Relaxed point defects in Hf5ZrN6 (C2/m)

Each is one defect in a periodic cell, named by the atoms that it adds and removes. Nearby atoms may have rearranged, and its site needn't be the most stable one. Unless it was free, the lattice is the bulk crystal's, which may come from another functional.

Cd in place of one Zr atom (CdHf30N36Zr5), relaxed in r2SCAN:
72
Lattice="0 9.6217 0 8.3328 -4.8108 -0.0039 3.697 0 -10.4764" pbc="T T T"
Hf 6.48 -1.581 -10.47
Hf 3.713 0.002 -10.463
Hf 6.479 1.585 -10.47
N 10.154 -1.655 -9.208
N 7.444 0.002 -9.175
N 4.606 1.648 -9.188
N 10.153 1.659 -9.208
N 7.389 3.189 -9.199
N 4.69 4.813 -9.205
N 10.207 4.812 -9.197
N 7.389 6.436 -9.199
N 4.605 7.978 -9.187
Hf 8.319 -1.611 -7.862
Zr 5.553 0.002 -7.868
Hf 2.776 1.585 -7.856
Hf 8.318 1.615 -7.861
Hf 5.567 3.199 -7.854
Cd 2.777 4.813 -7.856
Hf 5.567 6.427 -7.854
Hf 2.776 8.04 -7.856
Zr 8.332 4.813 -7.849
N 9.279 -3.163 -6.528
N 6.496 -1.622 -6.516
N 3.679 0.002 -6.519
N 9.196 0.003 -6.511
N 6.496 1.626 -6.517
N 3.733 3.156 -6.508
N 9.279 3.167 -6.529
N 6.44 4.813 -6.541
N 3.733 6.47 -6.508
Hf 10.173 4.813 -5.254
Hf 4.644 -1.568 -5.214
Hf 7.378 0.002 -5.215
Hf 4.644 1.572 -5.214
Hf 1.851 3.214 -5.222
Hf 7.406 3.23 -5.246
Hf 4.641 4.812 -5.233
Hf 1.851 6.411 -5.221
Hf 7.406 6.395 -5.246
N 8.316 -1.628 -3.962
N 2.765 1.626 -3.957
N 8.316 1.632 -3.962
N 5.539 3.174 -3.953
N 2.807 4.813 -3.955
N 5.539 6.452 -3.953
N 2.765 8 -3.957
N 5.583 0.001 -3.914
N 8.373 4.813 -3.942
Hf 6.489 -1.592 -2.617
Zr 3.706 0.002 -2.61
Hf 0.928 1.612 -2.618
Hf 6.489 1.596 -2.617
Hf 3.699 3.219 -2.623
Zr 0.927 4.812 -2.618
Zr 6.482 4.813 -2.629
Hf 3.699 6.407 -2.623
Hf 0.928 8.014 -2.618
N 7.424 -3.185 -1.283
N 4.65 -1.637 -1.287
N 1.816 0.002 -1.297
N 7.382 0.002 -1.284
N 4.649 1.641 -1.287
N 1.872 3.182 -1.277
N 7.424 3.189 -1.282
N 4.604 4.812 -1.326
N 1.872 6.443 -1.277
Hf 8.336 -1.597 -0.018
Hf 5.547 0.001 -0.006
Hf 8.337 1.601 -0.018
Hf 5.544 3.243 -0.025
Hf 2.81 4.813 -0.025
Hf 5.544 6.382 -0.025
